Relaxed structures from a DFT study of interstitial C in Ta2O5 (C2/c)

They can include metastable forms and reference structures, such as a clean host or a free molecule. Learned potentials proposed many of the starting structures, and made any amorphous part.

A periodic cell (CO120Ta48, charge +2), relaxed in r2SCAN:
169
Lattice="-12.8228 0 -0.0563 -3.7247 7.3006 -10.7666 -3.7247 -7.3006 -10.7666" pbc="T T T"
O -17.866 -0.307 -20.908
Ta -18.964 1.062 -19.972
O -7.874 0.136 -19.92
O -10.619 -0.39 -19.483
O -13.091 0.27 -19.031
O -16.028 -0.256 -18.743
O -12.108 -2.098 -18.177
O -18.561 0.352 -18.156
Ta -16.608 1.322 -17.694
O -14.847 1.985 -17.58
Ta -10.258 -1.253 -17.533
Ta -13.062 1.255 -17.473
Ta -6.729 -1.262 -17.369
O -8.501 -0.534 -17.4
O -17.666 -2.069 -16.893
O -11.259 0.336 -16.866
O -17.641 2.806 -16.882
O -13.779 -0.242 -16.392
O -7.378 -2.752 -16.283
O -7.342 2.189 -16.288
O -16.611 0.351 -16.091
O -10.216 2.694 -16.073
O -10.236 -2.189 -15.966
O -12.756 -2.771 -15.497
O -6.332 -0.344 -15.47
O -12.738 2.097 -15.522
Ta -17.256 -1.103 -15.036
Ta -10.966 -3.682 -14.893
O -15.515 -1.899 -14.884
Ta -10.888 1.229 -14.929
O -15.525 2.925 -14.855
Ta -17.291 3.633 -14.941
O -9.18 -4.427 -14.809
Ta -13.746 -1.17 -14.818
O -9.121 0.507 -14.811
Ta -13.75 3.638 -14.767
Ta -7.438 -3.74 -14.725
Ta -7.348 1.213 -14.73
O -5.462 -2.75 -14.223
O -11.899 -0.33 -14.198
O -11.924 4.532 -14.18
O -5.5 2.1 -14.15
O -14.415 -4.568 -13.67
O -14.416 0.304 -13.677
O -14.445 5.143 -13.658
O -7.975 -2.196 -13.609
O -8.012 2.708 -13.609
O -17.284 -5.124 -13.383
O -17.31 -0.257 -13.396
O -10.904 2.189 -13.356
O -17.288 4.602 -13.362
O -10.93 -2.706 -13.331
O -13.397 -1.999 -12.868
O -6.944 -4.508 -12.778
O -6.985 0.338 -12.788
O -13.412 2.794 -12.816
O -7 5.222 -12.766
Ta -5.136 -3.458 -12.492
Ta -11.571 -6.089 -12.237
Ta -14.333 -3.493 -12.19
O -16.184 -2.883 -12.238
Ta -11.529 -1.147 -12.241
Ta -5.157 1.245 -12.203
O -16.203 1.945 -12.17
Ta -11.576 3.682 -12.229
Ta -5.154 6.078 -12.207
O -9.786 -5.375 -12.111
O -9.756 -0.475 -12.147
Ta -14.426 1.248 -12.086
O -9.798 4.385 -12.126
Ta -14.451 6.094 -12.084
Ta -8 -6.054 -11.999
Ta -7.995 -1.197 -12.047
Ta -8.026 3.667 -12.038
O -12.685 -4.538 -11.518
O -6.132 -2.132 -11.458
O -12.576 0.363 -11.51
O -6.181 2.777 -11.457
O -12.617 5.229 -11.491
O -15.317 -5.041 -11.09
O -8.668 -2.713 -10.956
O -15.083 -0.274 -10.979
O -15.121 4.605 -10.953
O -8.688 2.158 -10.931
O -8.647 7.043 -10.889
O -11.603 -7.018 -10.652
O -4.754 -4.638 -10.704
O -11.612 -2.171 -10.706
O -11.582 2.713 -10.664
O -5.153 0.258 -10.644
O -5.192 5.131 -10.628
C -3.613 -5.105 -10.409
O -14.12 -2.809 -10.174
O -7.554 -5.185 -10.108
O -7.658 -0.362 -10.117
O -14.091 2.087 -10.135
O -7.699 4.513 -10.08
Ta -12.267 -3.678 -9.57
Ta -12.308 6.079 -9.55
O -10.47 -4.358 -9.494
Ta -5.811 -1.223 -9.507
O -10.471 0.487 -9.47
Ta -12.243 1.208 -9.549
Ta -5.846 3.629 -9.508
O -10.531 5.354 -9.467
Ta -5.863 -6.31 -9.432
Ta -8.682 -3.667 -9.382
O -4.04 -1.957 -9.436
Ta -15.096 -1.225 -9.401
Ta -8.692 1.185 -9.367
O -4.073 2.921 -9.422
Ta -15.12 3.62 -9.394
Ta -8.767 6.015 -9.347
O -13.295 -5.227 -8.823
O -6.835 -2.774 -8.798
O -13.262 -0.347 -8.823
O -6.86 2.08 -8.776
O -13.289 4.528 -8.808
O -9.343 -2.177 -8.267
O -9.374 2.686 -8.253
O -2.961 0.267 -8.229
O -2.962 5.098 -8.182
O -2.892 -4.596 -8.148
O -5.795 -5.13 -8.013
O -12.266 -2.71 -8.009
O -12.253 2.169 -7.979
O -5.821 -0.264 -7.942
O -5.859 4.59 -7.928
O -8.319 -4.525 -7.453
O -14.752 -2.071 -7.449
O -8.34 0.334 -7.424
O -14.762 2.766 -7.44
Ta -6.484 -3.626 -6.871
Ta -12.912 -1.196 -6.87
Ta -12.932 3.664 -6.863
O -4.724 -2.901 -6.752
O -11.131 -0.504 -6.79
Ta -6.511 1.24 -6.83
O -11.156 4.368 -6.775
Ta -9.357 -1.211 -6.692
Ta -2.959 1.224 -6.656
O -4.733 1.94 -6.73
Ta -9.391 3.638 -6.679
Ta -2.946 -3.582 -6.603
O -7.508 -2.099 -6.102
O -13.933 0.343 -6.123
O -7.539 2.776 -6.088
O -10.026 -2.708 -5.577
O -10.047 2.151 -5.555
O -3.621 -0.267 -5.519
O -12.911 -2.162 -5.3
O -6.515 0.268 -5.263
O -12.933 2.704 -5.291
O -2.597 -2.762 -4.685
O -9.022 -0.353 -4.74
O -2.619 2.076 -4.685
Ta -7.172 -1.239 -4.16
Ta -13.593 1.192 -4.187
O -11.822 0.476 -4.082
O -5.398 -1.931 -4.038
Ta -10.047 1.165 -3.994
Ta -3.626 -1.219 -3.942
O -1.778 -0.342 -3.362
O -8.216 2.069 -3.396
O -4.262 0.285 -2.807
O -7.191 -0.27 -2.575
O -9.71 0.349 -2.046
O -12.496 -0.462 -1.364
O -2.387 0.385 -0.641

A periodic cell (CO120Ta48, charge +4), relaxed in r2SCAN:
169
Lattice="-12.8228 0 -0.0563 -3.7247 7.3006 -10.7666 -3.7247 -7.3006 -10.7666" pbc="T T T"
O -17.823 -0.317 -20.907
O -7.778 0.506 -20.191
O -10.585 -0.349 -19.545
O -13.09 0.279 -19.022
O -16.004 -0.284 -18.723
O -12.077 -2.084 -18.183
O -18.494 0.351 -18.209
Ta -10.27 -1.184 -17.574
Ta -16.645 1.224 -17.613
Ta -6.743 -1.16 -17.465
O -8.484 -0.45 -17.523
Ta -13.099 1.254 -17.451
O -14.883 1.943 -17.536
O -17.618 -2.111 -16.9
O -11.263 0.365 -16.854
O -17.662 2.767 -16.867
O -13.76 -0.269 -16.355
O -7.347 -2.683 -16.343
O -7.36 2.093 -16.267
O -10.245 -2.14 -16.004
O -16.653 0.288 -15.997
O -10.222 2.699 -16.028
O -12.745 -2.779 -15.506
O -6.3 -0.38 -15.456
O -12.744 2.103 -15.508
Ta -17.311 -1.372 -15.169
Ta -10.915 -3.677 -14.928
O -15.538 -1.939 -14.872
Ta -10.9 1.216 -14.915
O -15.521 2.939 -14.854
Ta -17.297 3.617 -14.932
O -9.134 -4.372 -14.848
Ta -7.374 -3.653 -14.791
Ta -13.731 -1.214 -14.785
O -9.118 0.485 -14.778
Ta -13.755 3.679 -14.825
Ta -7.34 1.136 -14.667
O -5.513 -2.76 -14.173
O -11.92 -0.348 -14.181
O -11.915 4.521 -14.19
O -5.421 1.985 -14.113
O -14.417 0.286 -13.672
O -14.421 5.159 -13.678
O -14.443 -4.59 -13.642
O -8.01 -2.176 -13.62
O -7.942 2.668 -13.572
O -17.223 -5.047 -13.386
O -17.33 4.58 -13.362
O -10.92 -2.721 -13.337
O -10.929 2.175 -13.343
O -16.967 -0.624 -13.005
O -13.443 2.815 -12.854
O -7 -4.518 -12.778
O -13.432 -2.094 -12.827
O -6.871 0.276 -12.788
O -7.002 5.222 -12.784
Ta -11.54 -6.138 -12.27
Ta -11.564 -1.234 -12.251
Ta -5.329 -3.718 -12.23
O -16.206 -2.564 -12.173
C -16.209 -1.238 -12.171
Ta -14.381 1.341 -12.152
O -16.209 1.891 -12.171
Ta -11.562 3.706 -12.249
Ta -5.156 6.099 -12.193
O -9.798 -5.358 -12.143
Ta -14.269 -3.717 -12.056
O -9.798 -0.496 -12.144
Ta -5.215 1.341 -12.133
O -9.798 4.399 -12.143
Ta -14.44 6.098 -12.093
Ta -8.057 -6.141 -12.014
Ta -8.033 -1.233 -12.034
Ta -8.032 3.707 -12.037
O -12.596 -4.517 -11.507
O -6.162 -2.094 -11.457
O -12.726 0.276 -11.498
O -12.594 5.222 -11.502
O -6.153 2.815 -11.432
O -15.455 -0.623 -11.336
O -15.196 -5.049 -10.955
O -8.676 -2.721 -10.95
O -15.088 4.58 -10.979
O -8.667 2.175 -10.943
O -8.713 6.998 -10.939
O -11.585 -7.024 -10.656
O -11.584 -2.175 -10.665
O -11.654 2.668 -10.715
O -5.154 -4.59 -10.644
O -5.18 0.288 -10.611
O -5.175 5.158 -10.608
O -14.175 1.985 -10.173
O -7.667 -5.218 -10.111
O -14.082 -2.76 -10.113
O -7.677 -0.35 -10.106
O -7.681 4.521 -10.095
Ta -12.256 1.136 -9.619
Ta -5.846 -6.127 -9.512
Ta -12.224 -3.653 -9.494
Ta -5.864 -1.216 -9.502
O -10.477 0.485 -9.508
Ta -5.841 3.679 -9.461
O -10.493 5.361 -9.456
Ta -12.271 6.077 -9.546
Ta -15.114 -6.079 -9.401
O -10.463 -4.372 -9.438
Ta -8.682 -3.677 -9.359
O -4.058 -1.941 -9.414
Ta -8.696 1.215 -9.372
O -4.075 2.938 -9.431
Ta -15.122 3.616 -9.409
Ta -8.724 6.052 -9.329
Ta -15.107 -1.372 -9.171
O -13.264 -5.197 -8.804
O -6.851 -2.779 -8.78
O -13.296 -0.38 -8.83
O -6.852 2.103 -8.778
O -13.269 4.494 -8.833
O -9.351 -2.14 -8.283
O -2.943 0.288 -8.288
O -9.374 2.699 -8.259
O -2.95 -4.604 -8.189
O -2.953 5.137 -8.234
O -5.839 -5.138 -7.956
O -12.237 2.093 -8.019
O -12.25 -2.683 -7.942
O -5.837 -0.269 -7.931
O -5.825 4.61 -7.888
O -14.757 2.767 -7.475
O -8.349 -4.51 -7.425
O -14.802 -2.111 -7.441
O -8.333 0.366 -7.433
Ta -12.872 3.564 -6.955
Ta -6.497 -3.645 -6.842
Ta -12.852 -1.16 -6.82
O -11.111 -0.451 -6.762
Ta -6.497 1.252 -6.836
O -11.145 4.361 -6.8
O -4.726 -2.939 -6.719
Ta -9.326 -1.185 -6.712
Ta -2.951 1.225 -6.671
O -4.713 1.943 -6.749
Ta -9.373 3.654 -6.678
Ta -3 -3.738 -6.563
O -7.521 -2.083 -6.104
O -13.924 0.35 -6.132
O -7.524 2.791 -6.095
O -10.046 -2.691 -5.631
O -3.592 -0.284 -5.563
O -10.034 2.162 -5.564
O -12.919 -2.163 -5.285
O -6.507 0.279 -5.265
O -12.921 2.698 -5.329
O -2.603 -2.807 -4.685
O -9.012 -0.349 -4.74
O -2.607 2.104 -4.715
Ta -7.148 -1.246 -4.188
Ta -13.581 1.221 -4.174
O -5.379 -1.938 -4.063
O -11.819 0.506 -4.094
Ta -3.601 -1.224 -3.973
Ta -10.026 1.174 -4.007
O -1.773 -0.317 -3.378
O -8.206 2.083 -3.408
O -4.286 0.277 -2.863
O -7.159 -0.3 -2.581
O -9.69 0.353 -2.051
O -12.484 -0.489 -1.404
O -2.456 0.353 -0.701

A periodic cell (CO120Ta48), relaxed in r2SCAN:
169
Lattice="-12.8228 0 -0.0563 -3.7247 7.3006 -10.7666 -3.7247 -7.3006 -10.7666" pbc="T T T"
O -17.814 -0.38 -20.877
O -7.913 0.398 -19.981
Ta -18.879 1.039 -20.025
O -10.613 -0.361 -19.529
O -13.098 0.28 -19.034
O -15.966 -0.28 -18.724
O -12.085 -2.089 -18.172
O -18.467 0.316 -18.142
Ta -10.235 -1.202 -17.593
Ta -16.609 1.24 -17.609
Ta -13.066 1.258 -17.475
O -14.846 1.959 -17.517
Ta -6.689 -1.237 -17.367
O -8.458 -0.519 -17.442
O -17.654 -2.104 -16.861
O -11.237 0.362 -16.878
O -17.663 2.771 -16.894
O -13.754 -0.253 -16.379
O -7.354 -2.739 -16.291
O -7.341 2.157 -16.309
O -10.246 -2.17 -16.024
O -16.627 0.256 -16.036
O -10.23 2.732 -16.042
O -12.747 -2.763 -15.49
O -12.732 2.089 -15.512
O -6.321 -0.365 -15.446
Ta -17.322 3.622 -14.958
Ta -10.912 -3.659 -14.899
Ta -17.29 -1.242 -14.924
Ta -10.877 1.225 -14.931
O -15.539 2.925 -14.861
O -9.138 -4.377 -14.806
O -15.495 -1.926 -14.799
Ta -13.725 -1.169 -14.797
O -9.113 0.497 -14.829
Ta -13.758 3.615 -14.779
Ta -7.36 -3.685 -14.706
Ta -7.335 1.196 -14.736
O -11.888 -0.312 -14.209
O -5.503 2.07 -14.157
O -11.92 4.519 -14.184
O -5.511 -2.783 -14.138
O -14.455 -4.564 -13.657
O -14.416 0.321 -13.673
O -14.411 5.119 -13.662
O -8.016 -2.161 -13.616
O -8.015 2.693 -13.615
O -17.352 -5.138 -13.374
O -17.304 -0.275 -13.356
O -17.372 4.552 -13.38
O -10.891 -2.674 -13.344
O -10.892 2.175 -13.349
O -7.025 -4.524 -12.767
O -13.332 -1.945 -12.849
O -6.987 0.351 -12.785
O -13.408 2.789 -12.816
O -7.027 5.202 -12.789
Ta -11.601 -6.054 -12.222
Ta -5.21 -3.65 -12.188
Ta -14.424 -3.426 -12.227
O -16.244 -2.924 -12.158
Ta -11.521 -1.154 -12.209
Ta -5.155 1.24 -12.2
O -16.203 1.953 -12.166
Ta -11.569 3.667 -12.233
Ta -5.208 6.07 -12.207
O -9.819 -5.37 -12.135
O -9.753 -0.435 -12.141
Ta -14.426 1.25 -12.08
O -9.795 4.378 -12.137
Ta -14.421 6.06 -12.088
Ta -8.045 -6.087 -12.031
Ta -8.003 -1.187 -12.048
Ta -8.029 3.652 -12.042
O -12.628 -4.488 -11.536
O -6.182 -2.079 -11.46
O -12.581 0.372 -11.494
O -6.184 2.775 -11.46
O -12.586 5.211 -11.492
O -15.829 -5.872 -11.185
O -15.103 -0.264 -10.981
C -14.966 -5.017 -10.906
O -8.697 -2.686 -10.941
O -8.701 2.16 -10.924
O -15.09 4.576 -10.949
O -8.705 7.009 -10.933
O -11.607 -7.021 -10.651
O -11.569 -2.155 -10.678
O -11.576 2.711 -10.657
O -5.213 -4.595 -10.607
O -5.164 0.277 -10.629
O -5.181 5.124 -10.626
O -14.081 -2.726 -10.174
O -7.729 -5.217 -10.1
O -7.672 -0.338 -10.095
O -14.088 2.088 -10.122
O -7.684 4.511 -10.094
Ta -12.308 -3.691 -9.559
Ta -5.862 -6.124 -9.49
O -10.505 -4.345 -9.478
Ta -5.837 -1.225 -9.509
O -10.475 0.49 -9.45
Ta -12.248 1.207 -9.543
Ta -5.839 3.626 -9.51
Ta -12.245 6.061 -9.531
Ta -8.722 -3.662 -9.379
O -4.059 -1.934 -9.43
Ta -15.111 -1.215 -9.398
Ta -8.699 1.196 -9.353
O -4.061 2.924 -9.411
Ta -15.106 3.626 -9.373
O -10.476 5.344 -9.446
Ta -8.701 6.051 -9.355
O -6.864 -2.762 -8.79
O -13.275 -0.329 -8.809
O -6.861 2.087 -8.772
O -13.264 4.519 -8.794
O -13.223 -5.227 -8.735
O -9.378 -2.151 -8.256
O -2.975 -4.631 -8.235
O -2.961 0.281 -8.222
O -9.368 2.702 -8.237
O -2.945 5.136 -8.198
O -12.27 -2.689 -8.009
O -12.247 2.167 -7.97
O -5.883 -5.12 -7.937
O -5.84 -0.264 -7.937
O -5.842 4.599 -7.944
O -14.768 -2.097 -7.465
O -8.362 -4.489 -7.428
O -8.355 0.35 -7.408
O -14.76 2.775 -7.429
Ta -12.927 -1.202 -6.871
Ta -6.507 -3.605 -6.849
O -4.724 -2.918 -6.758
O -11.155 -0.49 -6.767
Ta -6.514 1.24 -6.823
Ta -12.916 3.66 -6.848
O -11.146 4.375 -6.75
Ta -2.956 -3.646 -6.674
Ta -9.376 -1.198 -6.684
O -4.738 1.946 -6.731
Ta -9.369 3.666 -6.667
Ta -2.963 1.233 -6.643
O -7.536 -2.068 -6.097
O -13.949 0.34 -6.121
O -7.532 2.783 -6.084
O -10.038 -2.704 -5.571
O -3.64 -0.273 -5.539
O -10.046 2.166 -5.549
O -12.929 -2.168 -5.302
O -6.522 0.278 -5.254
O -12.927 2.691 -5.282
O -2.622 -2.786 -4.718
O -9.039 -0.342 -4.727
O -2.621 2.076 -4.691
Ta -13.606 1.185 -4.17
O -5.418 -1.939 -4.058
Ta -7.193 -1.232 -4.146
O -11.824 0.494 -4.07
Ta -3.637 -1.246 -3.976
Ta -10.048 1.193 -3.986
O -1.803 -0.361 -3.387
O -8.219 2.098 -3.402
O -4.301 0.26 -2.843
O -7.218 -0.26 -2.577
O -9.731 0.357 -2.031
O -12.502 -0.658 -1.48
O -2.465 0.338 -0.685

A periodic cell (CO120Ta48, charge -2), relaxed in r2SCAN:
169
Lattice="-12.8228 0 -0.0563 -3.7247 7.3006 -10.7666 -3.7247 -7.3006 -10.7666" pbc="T T T"
O -17.812 -0.337 -20.887
O -7.772 0.507 -20.142
O -10.579 -0.35 -19.544
O -13.096 0.266 -19.002
O -15.974 -0.258 -18.744
O -12.072 -2.089 -18.175
O -18.483 0.355 -18.199
Ta -10.254 -1.224 -17.583
Ta -16.637 1.237 -17.618
O -8.47 -0.5 -17.497
O -14.86 1.945 -17.518
Ta -6.693 -1.192 -17.411
Ta -13.082 1.233 -17.437
O -17.667 -2.051 -16.898
O -17.663 2.768 -16.875
O -11.254 0.341 -16.845
O -7.343 -2.699 -16.294
O -13.761 -0.26 -16.308
O -7.339 2.179 -16.291
O -10.232 -2.172 -16.017
O -16.638 0.273 -16.048
O -10.224 2.691 -16.024
O -12.736 -2.763 -15.485
O -6.333 -0.34 -15.466
O -12.739 2.095 -15.491
Ta -10.926 -3.703 -14.898
Ta -17.318 -1.239 -14.942
Ta -10.896 1.197 -14.904
Ta -17.308 3.631 -14.929
O -9.129 -4.372 -14.811
O -15.537 -1.938 -14.847
O -9.124 0.492 -14.813
O -15.533 2.912 -14.836
Ta -13.761 3.631 -14.757
Ta -7.349 -3.682 -14.727
Ta -13.758 -1.238 -14.747
Ta -7.346 1.211 -14.735
O -11.919 -0.341 -14.158
O -11.926 4.521 -14.175
O -5.511 -2.771 -14.149
O -5.512 2.083 -14.138
O -14.481 -4.644 -13.653
O -8.011 -2.169 -13.61
O -14.431 0.254 -13.617
O -8.025 2.704 -13.614
O -14.428 5.09 -13.606
O -17.289 -5.108 -13.389
O -17.315 -0.268 -13.375
O -17.309 4.598 -13.353
O -10.909 -2.709 -13.335
O -10.905 2.169 -13.337
O -7.012 -4.532 -12.78
O -13.408 -2.1 -12.807
O -6.999 0.343 -12.778
O -13.412 2.762 -12.806
O -7.026 5.209 -12.776
Ta -11.597 -6.038 -12.242
Ta -5.121 -3.683 -12.231
O -16.183 -2.935 -12.155
Ta -11.555 -1.206 -12.216
Ta -5.166 1.23 -12.195
O -16.205 1.928 -12.154
Ta -11.594 3.673 -12.222
Ta -5.177 6.109 -12.207
O -9.803 -5.358 -12.121
Ta -14.409 -3.661 -12.09
O -9.779 -0.516 -12.132
O -9.811 4.372 -12.134
Ta -14.461 6.118 -12.074
Ta -8.031 -6.068 -12.034
Ta -7.988 -1.219 -12.034
Ta -14.43 1.219 -12.046
Ta -8.031 3.676 -12.048
O -12.592 -4.509 -11.484
O -6.164 -2.099 -11.46
O -12.58 0.344 -11.474
O -6.185 2.772 -11.465
O -12.607 5.226 -11.493
O -15.082 4.586 -10.956
O -15.096 -5.134 -10.945
O -8.679 -2.724 -10.931
O -15.069 -0.27 -10.909
O -8.686 2.158 -10.945
O -8.687 7.026 -10.911
O -11.584 -7.023 -10.67
O -5.16 -4.617 -10.633
O -11.573 -2.148 -10.632
O -5.156 0.259 -10.633
O -11.597 2.724 -10.648
O -5.222 5.123 -10.636
O -7.668 -5.233 -10.087
O -14.079 -2.774 -10.102
O -7.666 -0.355 -10.091
O -14.082 2.089 -10.112
O -7.698 4.502 -10.09
Ta -12.247 6.085 -9.557
Ta -5.828 -6.11 -9.51
Ta -5.81 -1.262 -9.519
O -10.462 0.522 -9.523
Ta -12.245 1.198 -9.524
Ta -5.836 3.631 -9.518
O -10.477 5.363 -9.457
Ta -15.096 -6.087 -9.369
O -10.482 -4.343 -9.419
Ta -8.695 -3.692 -9.361
Ta -12.267 -3.591 -9.45
O -4.025 -1.932 -9.394
Ta -8.684 1.203 -9.372
O -4.056 2.931 -9.428
Ta -15.101 3.639 -9.384
Ta -15.065 -1.225 -9.315
Ta -8.693 6.049 -9.341
O -13.256 -5.195 -8.782
O -6.805 -2.81 -8.781
O -6.852 2.083 -8.789
O -13.268 4.536 -8.814
O -13.257 -0.308 -8.738
O -2.926 -4.569 -8.207
O -9.254 -2.196 -8.245
O -2.993 0.304 -8.227
O -9.357 2.691 -8.245
O -2.959 5.149 -8.22
O -5.832 -0.269 -7.958
O -12.241 2.174 -7.954
O -5.824 -5.153 -7.935
O -12.262 -2.647 -7.901
O -5.837 4.593 -7.946
O -8.331 -4.541 -7.405
O -14.745 -2.04 -7.385
O -8.329 0.348 -7.424
O -14.772 2.801 -7.445
O -10.995 -0.502 -7.142
Ta -12.919 3.698 -6.862
Ta -6.479 -3.64 -6.829
Ta -6.521 1.232 -6.833
O -11.148 4.413 -6.779
O -4.711 -2.929 -6.725
Ta -9.318 -1.204 -6.686
Ta -12.786 -1.012 -6.673
Ta -3.001 1.274 -6.662
O -4.773 1.99 -6.747
Ta -2.909 -3.586 -6.642
Ta -9.398 3.623 -6.643
O -14.078 0.384 -6.163
O -7.487 -2.106 -6.086
O -7.507 2.783 -6.093
O -10.055 -2.674 -5.552
O -3.684 -0.243 -5.534
O -10.017 2.214 -5.547
O -12.92 -2.226 -5.277
O -6.503 0.267 -5.263
O -12.972 2.784 -5.28
C -11.828 0.251 -4.917
O -2.607 -2.773 -4.683
O -8.999 -0.356 -4.74
O -2.629 2.09 -4.705
Ta -13.56 1.176 -4.238
Ta -7.174 -1.227 -4.133
O -5.403 -1.939 -4.039
Ta -3.622 -1.212 -3.971
Ta -10.189 1.084 -4.004
O -1.819 -0.36 -3.378
O -11.943 0.101 -3.443
O -8.189 2.082 -3.408
O -4.317 0.266 -2.834
O -7.178 -0.266 -2.569
O -9.685 0.334 -2.031
O -12.53 -0.532 -1.167
O -2.46 0.345 -0.69

A periodic cell (CO120Ta48, charge -1, atomic moments summing to 0.7 μB), relaxed in r2SCAN:
169
Lattice="-12.8228 0 -0.0563 -3.7247 7.3006 -10.7666 -3.7247 -7.3006 -10.7666" pbc="T T T"
O -17.722 -0.326 -20.926
C -7.597 0.332 -20.197
O -8.526 -0.499 -20.011
O -10.808 -0.3 -19.443
O -13.228 0.258 -18.993
O -15.965 -0.276 -18.716
O -12.109 -2.106 -18.168
O -18.438 0.362 -18.154
Ta -10.248 -1.18 -17.622
Ta -16.624 1.227 -17.599
O -14.86 1.967 -17.482
Ta -6.667 -1.164 -17.397
O -8.463 -0.503 -17.424
Ta -13.104 1.224 -17.442
O -17.651 -2.08 -16.875
O -17.655 2.78 -16.883
O -11.268 0.348 -16.837
O -7.33 -2.694 -16.29
O -13.765 -0.268 -16.307
O -7.345 2.166 -16.299
O -10.27 -2.173 -16.058
O -16.623 0.271 -16.019
O -10.232 2.701 -16.024
O -12.759 -2.792 -15.491
O -6.324 -0.342 -15.45
O -12.747 2.098 -15.478
Ta -17.307 3.611 -14.962
Ta -10.906 -3.663 -14.921
Ta -17.308 -1.243 -14.931
Ta -10.913 1.203 -14.91
O -9.129 -4.369 -14.834
O -15.535 -1.953 -14.838
O -9.133 0.498 -14.812
O -15.534 2.918 -14.836
Ta -7.349 -3.669 -14.733
Ta -13.761 -1.243 -14.746
Ta -7.358 1.201 -14.728
Ta -13.764 3.641 -14.742
O -5.513 -2.783 -14.152
O -11.923 -0.342 -14.174
O -11.921 4.518 -14.17
O -5.512 2.083 -14.145
O -14.421 -4.58 -13.666
O -8.024 -2.17 -13.613
O -14.437 0.267 -13.631
O -8.029 2.696 -13.611
O -14.421 5.139 -13.61
O -17.318 -5.14 -13.377
O -10.901 -2.692 -13.354
O -17.318 -0.279 -13.358
O -17.309 4.606 -13.416
O -10.915 2.165 -13.336
O -7.005 -4.53 -12.79
O -13.402 -2.074 -12.806
O -7.005 0.34 -12.787
O -13.422 2.781 -12.799
O -7.028 5.201 -12.81
Ta -11.573 -6.062 -12.224
O -9.794 -5.35 -12.155
Ta -5.166 -3.639 -12.195
O -16.216 -2.896 -12.184
Ta -11.574 -1.188 -12.235
Ta -5.167 1.226 -12.201
O -16.218 1.947 -12.156
Ta -11.582 3.671 -12.218
Ta -5.179 6.081 -12.246
Ta -8.03 -6.074 -12.054
Ta -14.456 -3.628 -12.084
O -9.794 -0.483 -12.144
Ta -14.44 1.238 -12.067
O -9.806 4.378 -12.139
Ta -8.022 -1.2 -12.047
Ta -8.036 3.665 -12.039
Ta -14.434 6.125 -12.039
O -12.569 -4.51 -11.489
O -6.184 -2.083 -11.461
O -12.596 0.353 -11.489
O -6.225 2.729 -11.465
O -12.596 5.205 -11.491
O -15.09 -5.102 -11.017
O -15.104 -0.267 -10.95
O -8.694 -2.696 -10.929
O -8.721 2.159 -10.927
O -15.116 4.62 -10.925
O -8.714 7.036 -10.931
O -5.193 4.979 -10.776
O -11.53 -7.034 -10.667
O -11.553 -2.144 -10.662
O -11.579 2.703 -10.65
O -5.169 -4.596 -10.645
O -5.162 0.265 -10.626
O -7.679 -5.201 -10.125
O -14.076 -2.772 -10.124
O -7.678 -0.35 -10.096
O -14.095 2.093 -10.119
O -7.696 4.525 -10.105
Ta -12.221 -3.651 -9.557
Ta -5.879 -6.119 -9.533
O -10.453 -4.37 -9.457
Ta -5.833 -1.241 -9.52
Ta -12.254 1.203 -9.541
Ta -5.856 3.611 -9.527
Ta -12.258 6.081 -9.534
Ta -15.009 -6.005 -9.379
Ta -8.683 -3.667 -9.362
O -4.056 -1.943 -9.423
Ta -15.101 -1.24 -9.385
O -10.483 0.481 -9.449
Ta -8.708 1.189 -9.363
O -4.069 2.927 -9.4
Ta -15.115 3.637 -9.37
O -10.498 5.336 -9.45
Ta -8.726 6.076 -9.352
O -13.146 -5.202 -8.77
O -6.841 -2.793 -8.78
O -13.269 -0.339 -8.805
O -6.866 2.073 -8.782
O -13.269 4.523 -8.795
O -2.9 -4.534 -8.214
O -9.355 -2.169 -8.242
O -2.955 0.271 -8.219
O -9.374 2.687 -8.244
O -2.938 5.12 -8.171
O -12.235 -2.677 -7.987
O -5.842 -0.274 -7.95
O -12.251 2.166 -7.97
O -5.869 4.619 -7.985
O -5.827 -5.186 -7.931
O -8.341 -4.541 -7.427
O -14.755 -2.067 -7.431
O -8.35 0.338 -7.413
O -14.758 2.773 -7.432
Ta -12.91 -1.195 -6.861
Ta -12.924 3.676 -6.858
Ta -6.503 -3.661 -6.842
O -11.134 -0.487 -6.762
Ta -6.512 1.23 -6.833
O -11.15 4.37 -6.758
O -4.736 -2.929 -6.745
Ta -9.362 -1.206 -6.67
O -4.737 1.939 -6.741
Ta -9.375 3.658 -6.676
Ta -2.952 -3.612 -6.633
Ta -2.959 1.233 -6.648
O -7.524 -2.106 -6.097
O -13.938 0.348 -6.123
O -7.532 2.769 -6.098
O -10.041 2.146 -5.563
O -10.04 -2.699 -5.549
O -3.631 -0.278 -5.546
O -12.913 -2.172 -5.3
O -6.509 0.259 -5.268
O -12.925 2.701 -5.289
O -2.607 -2.778 -4.7
O -9.017 -0.352 -4.728
O -2.613 2.078 -4.702
Ta -13.59 1.199 -4.18
O -5.41 -1.954 -4.065
Ta -7.186 -1.242 -4.149
O -11.815 0.489 -4.076
Ta -3.642 -1.24 -3.973
Ta -10.036 1.2 -3.984
O -1.795 -0.353 -3.395
O -8.193 2.087 -3.417
O -4.306 0.265 -2.863
O -7.182 -0.268 -2.587
O -9.691 0.354 -2.042
O -12.505 -0.509 -1.387
O -2.477 0.319 -0.706
